Relaxed structures from a DFT study of Sn on W's site beside a vacancy of S in free-standing monolayer 2H-WS2

They can include metastable forms and reference structures, such as a clean host or a free molecule. Learned potentials proposed many of the starting structures, and made any amorphous part.

A slab (S71SnW35, charge +2), relaxed in r2SCAN+rVV10:
107
Lattice="19.0199 0 0 -9.5099 16.4717 0 0 0 19" pbc="T T F"
S 3.163 1.823 7.683
S 1.605 4.675 7.709
S -4.648 15.513 7.729
S 6.359 1.843 7.769
S 9.528 1.839 7.826
S 0.001 1.883 7.779
S -1.626 4.567 7.798
S 4.767 4.595 7.773
S 7.934 4.587 7.813
S 11.097 4.58 7.845
S -3.183 7.312 7.838
S -0.012 7.338 7.81
S 6.345 7.337 7.821
S 9.509 7.328 7.841
S 12.672 7.317 7.842
S 3.179 7.35 7.807
S -4.749 10.043 7.831
S -1.579 10.06 7.821
S 1.593 10.078 7.829
S 11.079 10.066 7.842
S -6.288 12.744 7.781
S -3.133 12.784 7.802
S 0.024 12.81 7.83
S -7.802 15.467 7.763
S -1.54 15.552 7.8
S 12.687 1.835 7.872
S 15.838 1.811 7.919
S 14.253 4.565 7.866
S 4.76 10.082 7.852
S 7.92 10.079 7.853
S 3.183 12.826 7.872
S 6.324 12.83 7.914
S 9.474 12.851 7.875
S 1.612 15.563 7.852
S 4.79 15.575 7.933
S 8.064 15.604 8.186
W 1.547 2.865 9.169
W -6.257 16.412 9.227
W 6.363 0.009 9.334
W 4.729 2.738 9.299
W -0.015 5.475 9.346
W 3.172 5.494 9.346
W -7.84 13.685 9.322
W -4.724 13.717 9.343
W 9.514 0.008 9.39
W 12.667 0.012 9.448
W 7.917 2.749 9.367
W -1.598 2.81 9.407
W 11.087 2.755 9.415
W -3.169 5.491 9.414
W 6.334 5.494 9.368
W 9.502 5.493 9.398
W 12.67 5.501 9.418
W -1.59 8.235 9.388
W 1.586 8.238 9.378
W 4.755 8.231 9.392
W 7.919 8.238 9.405
W 11.095 8.239 9.407
W 14.26 8.226 9.405
W -3.158 10.971 9.386
W 0 10.977 9.393
W 3.162 10.98 9.416
W 6.34 10.968 9.436
W 9.506 10.992 9.418
W 12.686 10.966 9.393
W -1.572 13.725 9.375
W 1.583 13.73 9.417
W 14.243 2.762 9.457
W 4.736 13.729 9.477
W 7.852 13.694 9.53
W 15.807 0.035 9.557
Sn -0.278 0.503 10.247
S 3.035 1.808 10.762
S 6.297 1.836 10.896
S 1.561 4.535 10.873
S 4.736 4.542 10.898
S 7.903 4.57 10.942
S 0.004 7.299 10.93
S 3.162 7.3 10.936
S -6.293 12.815 10.932
S -3.162 12.816 10.934
S -7.819 15.554 10.894
S -4.733 15.57 10.881
S -1.595 15.565 10.931
S 9.48 1.838 10.956
S 12.645 1.848 11.009
S 15.85 1.917 11.049
S -1.548 4.591 10.975
S 11.075 4.587 10.976
S 14.252 4.607 10.993
S -3.163 7.326 10.968
S 6.33 7.303 10.956
S 9.503 7.318 10.967
S 12.674 7.329 10.98
S 1.572 10.05 10.962
S 4.739 10.038 10.977
S -4.744 10.063 10.959
S -1.583 10.059 10.957
S 7.933 10.053 10.988
S 11.098 10.069 10.97
S 6.274 12.743 11.05
S -0.014 12.807 10.96
S 3.13 12.794 11.003
S 9.567 12.838 10.965
S 1.553 15.562 10.984
S 4.679 15.565 11.055
S 7.682 15.383 11.317

A slab (S71SnW35, charge +2), relaxed in r2SCAN+rVV10:
107
Lattice="19.0199 0 0 -9.5099 16.4717 0 0 0 19" pbc="T T F"
S 0.011 2.071 7.698
S 3.177 1.799 7.935
S -1.633 4.657 7.881
S 1.636 4.69 7.865
S 6.345 1.836 8.005
S 9.512 1.837 8.021
S 12.677 1.834 8.013
S 15.847 1.802 7.962
S 4.776 4.579 7.988
S 7.931 4.581 8.023
S 11.091 4.58 8.027
S 14.245 4.573 7.998
S -3.19 7.343 7.997
S 6.352 7.33 8.026
S 9.51 7.325 8.042
S 12.667 7.327 8.028
S -0.004 7.38 7.956
S 3.189 7.352 7.993
S -4.763 10.067 8.038
S -1.594 10.088 8.01
S 1.589 10.09 8.011
S 4.758 10.069 8.038
S -3.168 12.81 8.037
S -0.001 12.819 8.022
S 3.164 12.812 8.039
S -4.719 15.528 8.017
S 4.728 15.534 8.034
S -1.577 15.559 8.023
S 1.581 15.56 8.026
S 7.929 10.07 8.062
S 11.085 10.072 8.064
S -6.336 12.799 8.072
S 6.328 12.795 8.078
S 9.509 12.832 8.119
S -7.949 15.567 8.176
S 7.947 15.551 8.181
W 1.528 2.868 9.322
W -1.526 2.842 9.368
W 4.726 2.746 9.539
W -3.167 5.492 9.541
W -0.003 5.504 9.465
W 3.169 5.498 9.533
W 6.346 0.012 9.581
W 9.51 0.01 9.588
W 12.672 0.011 9.59
W 7.921 2.747 9.583
W 11.099 2.747 9.587
W 14.287 2.745 9.556
W 6.335 5.493 9.579
W 9.509 5.489 9.597
W 12.684 5.493 9.584
W -1.588 8.244 9.553
W 1.584 8.245 9.552
W 4.754 8.23 9.587
W 7.923 8.23 9.611
W 11.096 8.23 9.612
W 14.262 8.228 9.588
W -6.331 10.964 9.624
W -3.167 10.979 9.596
W -0.003 10.984 9.581
W 3.162 10.98 9.597
W 6.328 10.958 9.625
W 9.505 10.977 9.645
W -4.737 13.724 9.615
W -1.579 13.729 9.592
W 1.576 13.729 9.595
W 4.731 13.72 9.622
W -6.268 16.448 9.576
W 6.279 16.46 9.597
W -7.885 13.685 9.674
W 7.874 13.688 9.679
Sn -0.025 0.309 10.027
S 3.006 1.876 11.024
S -1.524 4.545 11.04
S 1.528 4.544 11.025
S 6.306 1.849 11.132
S 12.705 1.847 11.144
S 15.992 1.884 11.06
S 4.727 4.563 11.113
S 14.29 4.567 11.123
S -3.151 7.302 11.125
S -0.001 7.292 11.087
S 3.149 7.303 11.123
S -1.578 10.051 11.143
S 1.572 10.051 11.142
S 9.508 1.839 11.153
S 7.913 4.573 11.151
S 11.103 4.574 11.153
S 6.327 7.306 11.16
S 9.509 7.306 11.172
S 12.69 7.307 11.163
S -4.734 10.042 11.169
S 4.729 10.041 11.17
S 7.912 10.043 11.194
S 11.103 10.046 11.192
S -6.284 12.771 11.204
S -3.146 12.805 11.167
S -0.003 12.807 11.156
S 3.139 12.803 11.172
S 6.277 12.762 11.207
S 9.512 12.793 11.222
S -4.708 15.572 11.167
S -1.581 15.569 11.15
S 1.576 15.567 11.154
S 4.708 15.57 11.174
S -7.771 15.497 11.285
S 7.76 15.472 11.302

A slab (S71SnW35, charge +2, net moment 2 μB), relaxed in r2SCAN+rVV10:
107
Lattice="19.0199 0 0 -9.5099 16.4717 0 0 0 19" pbc="T T F"
S -0.001 2.035 7.738
S -1.626 4.647 7.922
S 1.625 4.647 7.921
S 3.19 1.81 7.976
S 6.348 1.837 8.032
S 9.511 1.839 8.045
S 12.672 1.836 8.035
S 15.829 1.809 7.979
S 4.772 4.583 8.019
S 7.931 4.583 8.049
S 14.248 4.583 8.022
S -3.187 7.339 8.027
S 3.186 7.34 8.026
S 0 7.366 7.995
S -1.588 10.079 8.038
S 1.587 10.08 8.038
S 0 12.815 8.048
S -4.72 15.537 8.039
S 4.719 15.537 8.042
S -1.575 15.557 8.045
S 1.576 15.557 8.047
S 11.09 4.583 8.051
S 6.35 7.329 8.052
S 9.51 7.328 8.069
S 12.67 7.327 8.053
S -4.758 10.064 8.064
S 4.758 10.065 8.064
S 7.935 10.072 8.08
S 11.084 10.072 8.081
S -6.309 12.785 8.07
S -3.16 12.806 8.058
S 3.16 12.806 8.059
S 6.307 12.785 8.071
S 9.509 12.851 8.125
S -7.905 15.519 8.129
S 7.901 15.518 8.13
W -1.537 2.821 9.409
W 1.537 2.821 9.409
W 0 5.494 9.509
W 3.238 0 9.595
W 6.351 0.008 9.604
W 9.51 0.008 9.611
W 12.669 0.008 9.606
W 15.781 -0.001 9.598
W 4.742 2.75 9.575
W 14.278 2.749 9.578
W 7.923 2.75 9.608
W 11.096 2.75 9.61
W -3.167 5.491 9.571
W 3.167 5.492 9.569
W 6.337 5.494 9.607
W 9.51 5.49 9.622
W 12.683 5.493 9.61
W -1.585 8.239 9.585
W 1.585 8.239 9.585
W 4.755 8.226 9.615
W 7.921 8.236 9.634
W 11.099 8.236 9.635
W 14.264 8.226 9.616
W -3.161 10.976 9.62
W 0 10.98 9.608
W 3.16 10.976 9.621
W 6.336 10.968 9.643
W 12.683 10.969 9.642
W -4.735 13.722 9.63
W -1.578 13.729 9.616
W 1.577 13.729 9.617
W 4.734 13.721 9.633
W 9.509 10.989 9.657
W -7.839 13.68 9.667
W 7.837 13.68 9.668
Sn 0.002 0.301 9.87
S 3.06 1.87 11.077
S 15.962 1.87 11.079
S -1.528 4.528 11.076
S 1.529 4.53 11.075
S 4.733 4.569 11.147
S 14.287 4.569 11.15
S 0 7.29 11.124
S 6.318 1.844 11.16
S 9.509 1.839 11.176
S 12.701 1.844 11.164
S 7.917 4.574 11.178
S 11.101 4.574 11.179
S -3.152 7.3 11.155
S 3.152 7.3 11.154
S 6.33 7.309 11.188
S 9.51 7.313 11.194
S 12.689 7.309 11.189
S -4.737 10.046 11.189
S -1.576 10.049 11.172
S 1.575 10.048 11.172
S 4.736 10.045 11.19
S 7.922 10.055 11.212
S 11.097 10.056 11.211
S -6.275 12.773 11.224
S -3.147 12.805 11.188
S -0.001 12.808 11.18
S 3.145 12.804 11.19
S 6.274 12.772 11.226
S 9.51 12.84 11.211
S -4.716 15.572 11.181
S -1.579 15.566 11.175
S 1.577 15.566 11.177
S 4.715 15.571 11.184
S -7.788 15.496 11.262
S 7.789 15.496 11.262

A slab (S71SnW35), relaxed in r2SCAN+rVV10:
107
Lattice="19.0199 0 0 -9.5099 16.4717 0 0 0 19" pbc="T T F"
S 0.035 2.059 7.725
S -1.61 4.639 7.938
S 1.638 4.641 7.948
S 3.213 1.84 8.009
S 12.68 1.833 8.046
S 15.847 1.812 7.968
S 14.257 4.578 8.035
S -3.18 7.336 8.042
S 3.184 7.338 8.05
S 0.003 7.365 8.012
S 4.717 15.529 8.045
S 6.352 1.841 8.069
S 9.514 1.838 8.073
S 4.781 4.59 8.055
S 7.936 4.582 8.079
S 11.097 4.579 8.072
S 6.351 7.327 8.081
S 9.514 7.324 8.09
S 12.675 7.326 8.071
S -4.758 10.067 8.08
S -1.593 10.083 8.056
S 1.58 10.078 8.057
S 4.744 10.052 8.079
S 7.929 10.064 8.094
S 11.086 10.072 8.097
S 6.281 12.75 8.067
S -6.318 12.8 8.094
S -3.17 12.819 8.08
S -0.01 12.818 8.067
S 3.143 12.8 8.066
S 9.519 12.84 8.137
S 7.86 15.445 8.069
S -7.933 15.526 8.126
S -4.751 15.56 8.077
S -1.586 15.564 8.072
S 1.572 15.557 8.063
W -1.514 2.798 9.406
W 1.569 2.819 9.452
W 0.01 5.496 9.526
W 6.343 0.009 9.635
W 9.511 0.006 9.633
W 12.676 0.002 9.614
W 3.202 0.052 9.625
W 11.111 2.745 9.629
W 14.297 2.742 9.58
W 4.754 2.766 9.613
W 7.931 2.751 9.639
W -3.155 5.486 9.582
W 3.17 5.501 9.599
W 6.346 5.496 9.637
W 9.518 5.49 9.645
W 12.693 5.489 9.624
W -4.75 8.227 9.629
W -1.584 8.239 9.6
W 1.583 8.239 9.605
W 4.749 8.227 9.637
W -3.166 10.982 9.637
W -0.007 10.983 9.625
W 3.154 10.976 9.635
W -1.584 13.734 9.637
W 1.573 13.728 9.631
W 4.723 13.704 9.63
W 7.817 13.683 9.641
W 6.317 16.466 9.561
W 7.927 8.236 9.654
W 11.103 8.234 9.651
W -6.333 10.973 9.656
W 6.32 10.952 9.653
W 9.502 10.982 9.667
W -7.855 13.693 9.688
W -4.745 13.731 9.653
Sn 0.087 0.37 9.774
S 3.08 1.895 11.132
S 15.994 1.852 11.073
S -1.52 4.513 11.077
S 1.537 4.544 11.103
S -0.002 7.29 11.14
S 6.327 1.845 11.193
S 9.524 1.836 11.197
S 12.726 1.836 11.171
S 4.741 4.584 11.182
S 7.929 4.577 11.205
S 11.117 4.57 11.195
S 14.303 4.555 11.158
S -3.147 7.294 11.168
S 3.148 7.307 11.181
S 6.334 7.316 11.208
S 9.518 7.314 11.213
S 12.698 7.307 11.2
S -4.738 10.047 11.203
S 4.727 10.045 11.207
S -1.581 10.051 11.185
S 1.569 10.052 11.187
S 7.916 10.058 11.224
S 11.097 10.06 11.221
S -6.287 12.779 11.236
S -3.155 12.812 11.205
S -0.005 12.81 11.195
S 3.142 12.807 11.2
S 6.269 12.767 11.219
S 9.5 12.837 11.206
S 7.838 15.481 11.186
S -4.747 15.588 11.2
S -1.583 15.567 11.199
S 1.59 15.564 11.19
S 4.754 15.572 11.163
S -7.821 15.499 11.275

A slab (S71SnW35, net moment 2 μB), relaxed in r2SCAN+rVV10:
107
Lattice="19.0199 0 0 -9.5099 16.4717 0 0 0 19" pbc="T T F"
S -0.006 2.064 7.731
S 3.181 1.823 8.04
S 15.836 1.821 8.031
S -1.621 4.649 7.971
S 1.619 4.636 7.976
S 0.001 7.37 8.044
S 6.34 1.835 8.099
S 9.508 1.836 8.111
S 12.676 1.836 8.095
S 4.768 4.579 8.083
S 7.927 4.577 8.114
S 11.09 4.577 8.112
S 14.25 4.581 8.079
S -3.183 7.341 8.079
S 3.183 7.338 8.081
S 6.346 7.323 8.111
S 9.509 7.319 8.123
S 12.673 7.324 8.11
S -4.754 10.064 8.111
S -1.588 10.086 8.091
S 1.588 10.085 8.091
S 4.755 10.064 8.111
S 7.927 10.062 8.129
S 11.093 10.061 8.128
S -6.318 12.786 8.117
S -3.164 12.813 8.111
S -0.001 12.821 8.103
S 3.164 12.813 8.11
S 6.322 12.79 8.115
S -7.913 15.512 8.134
S -4.736 15.543 8.096
S 4.728 15.541 8.088
S 7.916 15.526 8.136
S -1.583 15.562 8.108
S 1.578 15.561 8.106
S 9.51 12.809 8.154
W -1.529 2.829 9.459
W 1.528 2.82 9.476
W 3.204 0.01 9.637
W 15.807 0.003 9.63
W 4.733 2.753 9.639
W 14.287 2.753 9.632
W -3.162 5.495 9.623
W 0.001 5.502 9.559
W 3.159 5.493 9.626
W -1.584 8.243 9.635
W 1.584 8.243 9.635
W 6.338 0.004 9.665
W 9.509 0.007 9.672
W 12.68 0.004 9.661
W 7.918 2.746 9.673
W 11.1 2.746 9.671
W 6.333 5.491 9.667
W 9.509 5.487 9.681
W 12.686 5.49 9.665
W -4.75 8.231 9.666
W 4.75 8.231 9.667
W 7.921 8.229 9.686
W 11.097 8.229 9.686
W -6.326 10.966 9.687
W -3.164 10.981 9.67
W 0 10.986 9.659
W 3.165 10.981 9.669
W 6.327 10.97 9.686
W 9.511 10.97 9.698
W -7.879 13.675 9.702
W -4.744 13.723 9.679
W -1.581 13.731 9.671
W 1.58 13.731 9.67
W 4.746 13.726 9.676
W 7.883 13.676 9.7
Sn 0.019 0.342 9.77
S 3.042 1.872 11.141
S 15.982 1.868 11.126
S -1.526 4.538 11.126
S 1.524 4.539 11.132
S 6.307 1.839 11.223
S 9.51 1.835 11.236
S 12.713 1.84 11.218
S 4.725 4.571 11.208
S 7.914 4.573 11.237
S 11.106 4.572 11.235
S 14.295 4.569 11.204
S -3.148 7.304 11.206
S 0 7.297 11.173
S 3.147 7.304 11.207
S 6.326 7.312 11.239
S 9.509 7.312 11.248
S 12.693 7.31 11.237
S -4.736 10.05 11.239
S -1.576 10.055 11.219
S 1.578 10.056 11.219
S 4.737 10.052 11.239
S -3.156 12.81 11.237
S 0.001 12.81 11.232
S 3.158 12.811 11.235
S -4.752 15.574 11.229
S -1.588 15.564 11.232
S 1.587 15.565 11.231
S 4.748 15.575 11.227
S 7.916 10.055 11.253
S 11.104 10.053 11.254
S -6.298 12.781 11.261
S 6.301 12.787 11.26
S 9.509 12.805 11.252
S -7.853 15.505 11.269
S 7.858 15.525 11.258

A slab (S71SnW35), relaxed in r2SCAN+rVV10:
107
Lattice="19.0199 0 0 -9.5099 16.4717 0 0 0 19" pbc="T T F"
S 7.725 15.435 7.738
S 15.84 1.852 8.015
S 6.305 12.744 7.977
S 3.131 12.789 8.045
S 9.522 12.783 8.021
S 4.682 15.557 7.975
S 6.329 1.835 8.13
S 9.499 1.833 8.11
S 12.663 1.84 8.077
S 0.048 1.92 8.106
S -1.588 4.605 8.09
S 1.597 4.639 8.11
S 4.754 4.567 8.129
S 7.919 4.572 8.125
S 11.086 4.575 8.109
S 14.254 4.577 8.089
S -3.179 7.325 8.1
S -0.007 7.339 8.104
S 3.173 7.33 8.114
S 6.337 7.31 8.111
S 9.506 7.312 8.11
S 12.671 7.315 8.107
S 4.746 10.048 8.081
S 7.924 10.043 8.08
S -4.759 10.058 8.101
S -1.593 10.064 8.101
S 1.572 10.059 8.091
S 11.09 10.053 8.092
S -6.323 12.796 8.094
S -3.164 12.8 8.106
S -0.015 12.806 8.09
S -4.706 15.537 8.113
S -7.841 15.556 8.112
S -1.58 15.557 8.114
S 1.565 15.559 8.08
S 3.136 1.81 8.172
W 7.853 13.733 9.461
W 6.317 16.4 9.453
W 14.266 2.725 9.627
W 17.398 2.758 9.619
W 3.166 10.982 9.637
W 6.333 10.986 9.625
W 9.491 10.986 9.632
W 1.583 13.724 9.636
W 4.75 13.723 9.559
W 11.079 13.682 9.627
W 3.174 16.463 9.622
W 9.52 -0.001 9.667
W 4.747 2.744 9.701
W 7.925 2.741 9.687
W 11.094 2.739 9.664
W 1.563 2.853 9.693
W -0.005 5.518 9.672
W 3.179 5.513 9.688
W 6.336 5.492 9.687
W 9.509 5.489 9.68
W 12.679 5.482 9.667
W 15.841 5.491 9.655
W -1.594 8.24 9.667
W 1.58 8.248 9.669
W 4.759 8.246 9.668
W 7.919 8.235 9.666
W 11.088 8.236 9.669
W 14.257 8.232 9.667
W -3.174 10.973 9.667
W -0.003 10.982 9.659
W 12.674 10.973 9.658
W -4.74 13.711 9.674
W -1.58 13.718 9.669
Sn 9.226 16.292 9.715
W -6.264 16.405 9.7
W -3.152 16.47 9.688
S 15.876 1.702 11.13
S 6.354 12.886 11.122
S 9.41 12.887 11.139
S 4.832 15.533 11.118
S 3.135 1.812 11.236
S 9.522 1.823 11.238
S 12.7 1.81 11.202
S 0.007 1.942 11.239
S 14.271 4.542 11.214
S -1.609 4.567 11.21
S 7.928 4.576 11.247
S 11.1 4.566 11.234
S -3.179 7.314 11.227
S -0.012 7.343 11.235
S 6.339 7.334 11.24
S 9.505 7.327 11.236
S 12.674 7.315 11.231
S 3.174 7.352 11.239
S -4.766 10.061 11.228
S -1.586 10.067 11.229
S 1.591 10.083 11.22
S 4.76 10.097 11.21
S 7.914 10.088 11.206
S 11.07 10.083 11.217
S -6.362 12.794 11.215
S -3.16 12.793 11.236
S 0.016 12.811 11.22
S 3.197 12.828 11.174
S -1.559 15.547 11.238
S 1.615 15.548 11.207
S 6.343 1.828 11.256
S 4.754 4.581 11.257
S 1.584 4.654 11.26
S -7.829 15.505 11.252
S -4.692 15.519 11.262

A slab (S71SnW35, charge +1, net moment 1 μB), relaxed in r2SCAN+rVV10:
107
Lattice="19.0199 0 0 -9.5099 16.4717 0 0 0 19" pbc="T T F"
S 0 2.062 7.737
S -1.626 4.653 7.944
S 1.625 4.654 7.942
S 3.188 1.815 8
S 15.832 1.815 8.003
S 4.772 4.582 8.047
S -0.001 7.371 8.018
S 6.346 1.837 8.062
S 9.51 1.837 8.077
S 12.674 1.837 8.065
S 7.93 4.58 8.079
S 11.091 4.58 8.08
S 14.248 4.581 8.05
S -3.185 7.341 8.053
S 3.184 7.341 8.051
S 6.349 7.327 8.08
S 9.51 7.324 8.094
S 12.671 7.326 8.081
S -4.756 10.063 8.087
S -1.589 10.083 8.064
S 1.588 10.083 8.064
S 4.756 10.064 8.086
S 7.931 10.068 8.105
S 11.089 10.067 8.105
S -6.317 12.787 8.099
S -3.162 12.809 8.083
S 0 12.818 8.074
S 3.161 12.81 8.084
S 6.316 12.786 8.1
S 9.509 12.829 8.146
S -7.906 15.518 8.133
S -4.723 15.537 8.065
S 4.722 15.537 8.067
S 7.902 15.517 8.134
S -1.577 15.56 8.075
S 1.578 15.56 8.076
W -1.533 2.828 9.427
W 1.533 2.828 9.425
W 0 5.501 9.531
W 3.225 0 9.613
W 6.346 0.007 9.632
W 9.51 0.009 9.64
W 12.673 0.007 9.634
W 15.794 0 9.616
W 7.921 2.748 9.638
W 11.099 2.748 9.64
W 4.737 2.752 9.601
W 14.283 2.752 9.605
W -3.165 5.492 9.597
W 3.164 5.493 9.594
W 6.336 5.492 9.634
W 9.51 5.489 9.649
W 12.684 5.492 9.637
W -1.585 8.241 9.61
W 1.584 8.241 9.609
W 4.753 8.229 9.639
W 14.267 8.229 9.641
W -3.164 10.979 9.645
W -0.001 10.983 9.633
W 3.163 10.979 9.645
W -1.579 13.73 9.642
W 1.578 13.73 9.643
W 7.923 8.232 9.659
W 11.097 8.232 9.66
W -6.33 10.965 9.665
W 6.329 10.964 9.665
W 9.509 10.978 9.68
W -7.864 13.683 9.69
W -4.737 13.722 9.654
W 4.736 13.722 9.656
W 7.863 13.683 9.69
Sn 0 0.31 9.816
S 3.043 1.871 11.1
S 15.977 1.871 11.102
S -1.527 4.534 11.098
S 1.528 4.535 11.096
S 0 7.293 11.147
S 6.311 1.843 11.188
S 9.509 1.837 11.204
S 12.707 1.843 11.191
S 4.73 4.568 11.174
S 7.915 4.574 11.205
S 11.103 4.574 11.206
S 14.29 4.568 11.177
S -3.15 7.302 11.181
S 3.15 7.301 11.179
S 6.328 7.309 11.211
S 9.509 7.311 11.22
S 12.69 7.31 11.212
S -4.736 10.047 11.215
S 4.735 10.046 11.215
S -1.577 10.053 11.194
S 1.576 10.052 11.194
S 7.917 10.052 11.233
S 11.102 10.053 11.234
S -6.286 12.776 11.241
S -3.15 12.808 11.212
S -0.001 12.809 11.205
S 3.148 12.807 11.213
S 6.285 12.775 11.241
S 9.51 12.816 11.238
S -4.729 15.574 11.203
S -1.583 15.566 11.202
S 1.581 15.566 11.203
S 4.728 15.573 11.206
S -7.814 15.507 11.262
S 7.815 15.505 11.263

A slab (S71SnW35, charge +1, net moment 1 μB), relaxed in r2SCAN+rVV10:
107
Lattice="19.0199 0 0 -9.5099 16.4717 0 0 0 19" pbc="T T F"
S 3.157 1.811 7.741
S -0.024 1.98 7.699
S 1.603 4.68 7.747
S 6.35 1.833 7.833
S -1.638 4.605 7.81
S 4.761 4.585 7.83
S -0.01 7.358 7.846
S -4.666 15.508 7.809
S 9.519 1.836 7.883
S 12.682 1.837 7.915
S 15.826 1.821 7.927
S 7.927 4.582 7.874
S 11.09 4.579 7.899
S 14.245 4.575 7.903
S -3.186 7.327 7.882
S 6.344 7.332 7.88
S 9.506 7.324 7.901
S 12.669 7.321 7.9
S 3.18 7.351 7.856
S -4.749 10.049 7.891
S -1.579 10.072 7.875
S 1.597 10.087 7.879
S 4.764 10.082 7.904
S 7.924 10.074 7.918
S 11.085 10.062 7.909
S -6.303 12.752 7.864
S -3.139 12.789 7.869
S 0.023 12.815 7.884
S 3.191 12.829 7.92
S -7.839 15.471 7.862
S -1.55 15.552 7.865
S 1.609 15.564 7.902
S 6.345 12.834 7.961
S 9.481 12.826 7.955
S 4.793 15.571 7.96
S 8.072 15.607 8.157
W 1.52 2.851 9.195
W -6.282 16.406 9.302
W 6.355 0.004 9.403
W 9.515 0.006 9.447
W 4.719 2.732 9.358
W 7.91 2.744 9.427
W -1.591 2.831 9.389
W -3.171 5.5 9.447
W -0.018 5.491 9.37
W 3.162 5.493 9.391
W 6.326 5.488 9.425
W -1.588 8.241 9.432
W 1.585 8.242 9.422
W 4.753 8.232 9.445
W -3.158 10.974 9.446
W 0.005 10.982 9.444
W -7.857 13.672 9.433
W -4.726 13.71 9.419
W -1.571 13.724 9.437
W 12.678 0.01 9.487
W 11.085 2.752 9.465
W 14.251 2.767 9.486
W 9.499 5.489 9.455
W 12.669 5.499 9.466
W 7.917 8.231 9.465
W 11.091 8.233 9.468
W 14.264 8.23 9.458
W -6.324 10.96 9.461
W 3.169 10.984 9.465
W 6.336 10.973 9.49
W 9.512 10.974 9.489
W 1.588 13.733 9.466
W 4.751 13.734 9.516
W 15.816 0.044 9.564
W 7.889 13.688 9.578
Sn -0.243 0.463 10.061
S 3.008 1.817 10.815
S 1.539 4.527 10.9
S 6.286 1.834 10.959
S 9.482 1.836 11.01
S 12.663 1.848 11.045
S 4.72 4.538 10.951
S -1.544 4.586 10.988
S 7.897 4.566 10.999
S 11.079 4.581 11.027
S 14.261 4.603 11.031
S -3.157 7.323 11.012
S 0.004 7.299 10.969
S 3.155 7.297 10.982
S 6.322 7.299 11.011
S 9.5 7.311 11.027
S 12.679 7.323 11.031
S 4.739 10.041 11.029
S 7.923 10.046 11.046
S -4.735 10.056 11.022
S -1.576 10.059 11.007
S 1.578 10.052 11.009
S 11.107 10.055 11.037
S -6.285 12.794 11.015
S -3.154 12.812 11
S -0.004 12.809 11.014
S 3.146 12.803 11.046
S -7.843 15.533 10.966
S -4.744 15.568 10.952
S -1.592 15.564 10.992
S 1.568 15.564 11.03
S 15.884 1.918 11.052
S 6.29 12.758 11.095
S 9.551 12.802 11.052
S 4.708 15.575 11.086
S 7.737 15.428 11.301

A slab (S71SnW35, charge +1, net moment 3 μB), relaxed in r2SCAN+rVV10:
107
Lattice="19.0199 0 0 -9.5099 16.4717 0 0 0 19" pbc="T T F"
S -0.001 2.035 7.739
S -1.62 4.646 7.927
S 1.619 4.646 7.927
S 3.183 1.812 7.988
S 6.343 1.836 8.038
S 9.509 1.837 8.046
S 12.676 1.836 8.038
S 15.835 1.812 7.988
S 4.767 4.584 8.023
S 14.251 4.584 8.023
S -3.185 7.34 8.028
S 3.184 7.34 8.028
S -0.001 7.367 7.997
S -1.589 10.082 8.037
S 1.588 10.082 8.037
S -0.001 12.817 8.045
S -4.733 15.538 8.04
S 4.732 15.538 8.04
S -1.58 15.559 8.046
S 1.579 15.559 8.046
S 7.928 4.58 8.052
S 11.09 4.58 8.052
S 6.347 7.326 8.055
S 9.509 7.324 8.067
S 12.672 7.326 8.055
S -4.759 10.066 8.06
S 4.758 10.066 8.06
S 7.929 10.066 8.079
S 11.09 10.066 8.079
S -6.324 12.791 8.066
S -3.167 12.81 8.057
S 3.166 12.81 8.057
S 6.323 12.792 8.066
S 9.509 12.82 8.116
S -7.93 15.533 8.13
S 7.929 15.534 8.13
W -1.534 2.825 9.425
W 1.533 2.825 9.425
W -0.001 5.499 9.515
W 6.344 0.004 9.605
W 9.509 0.008 9.61
W 12.675 0.004 9.605
W 7.922 2.747 9.61
W 11.097 2.747 9.61
W 4.737 2.753 9.581
W 14.282 2.753 9.581
W -3.165 5.493 9.572
W 3.164 5.493 9.572
W 6.334 5.491 9.609
W 9.509 5.489 9.622
W 12.684 5.491 9.609
W -4.754 8.231 9.614
W -1.585 8.241 9.585
W 1.584 8.241 9.585
W 4.752 8.231 9.614
W 7.921 8.231 9.633
W 11.097 8.231 9.633
W -6.331 10.971 9.638
W -3.165 10.978 9.617
W -0.001 10.984 9.605
W 3.164 10.978 9.617
W 6.33 10.972 9.638
W -4.746 13.723 9.628
W -1.58 13.729 9.613
W 1.578 13.729 9.613
W 4.745 13.723 9.628
W -6.281 16.47 9.6
W 6.28 16.47 9.6
W 9.509 10.972 9.653
W -7.868 13.673 9.664
W 7.867 13.673 9.664
Sn 0 0.325 9.862
S 3.061 1.866 11.083
S 15.958 1.865 11.083
S -1.529 4.537 11.085
S 1.528 4.537 11.085
S -0.001 7.298 11.126
S 6.315 1.841 11.161
S 9.509 1.836 11.175
S 12.703 1.841 11.161
S 4.73 4.571 11.151
S 7.916 4.572 11.177
S 11.102 4.572 11.177
S 14.289 4.571 11.151
S -3.152 7.304 11.154
S 3.15 7.304 11.154
S 6.328 7.309 11.185
S 9.509 7.311 11.193
S 12.691 7.309 11.185
S -4.738 10.049 11.188
S 4.736 10.049 11.188
S -1.577 10.054 11.168
S 1.576 10.054 11.168
S 7.916 10.052 11.207
S 11.102 10.052 11.207
S -6.29 12.78 11.222
S -3.153 12.808 11.182
S -0.001 12.81 11.176
S 3.152 12.808 11.182
S 6.289 12.781 11.223
S 9.509 12.81 11.21
S -4.727 15.568 11.183
S -1.582 15.565 11.172
S 1.58 15.565 11.172
S 4.726 15.568 11.183
S -7.818 15.508 11.261
S 7.817 15.508 11.261
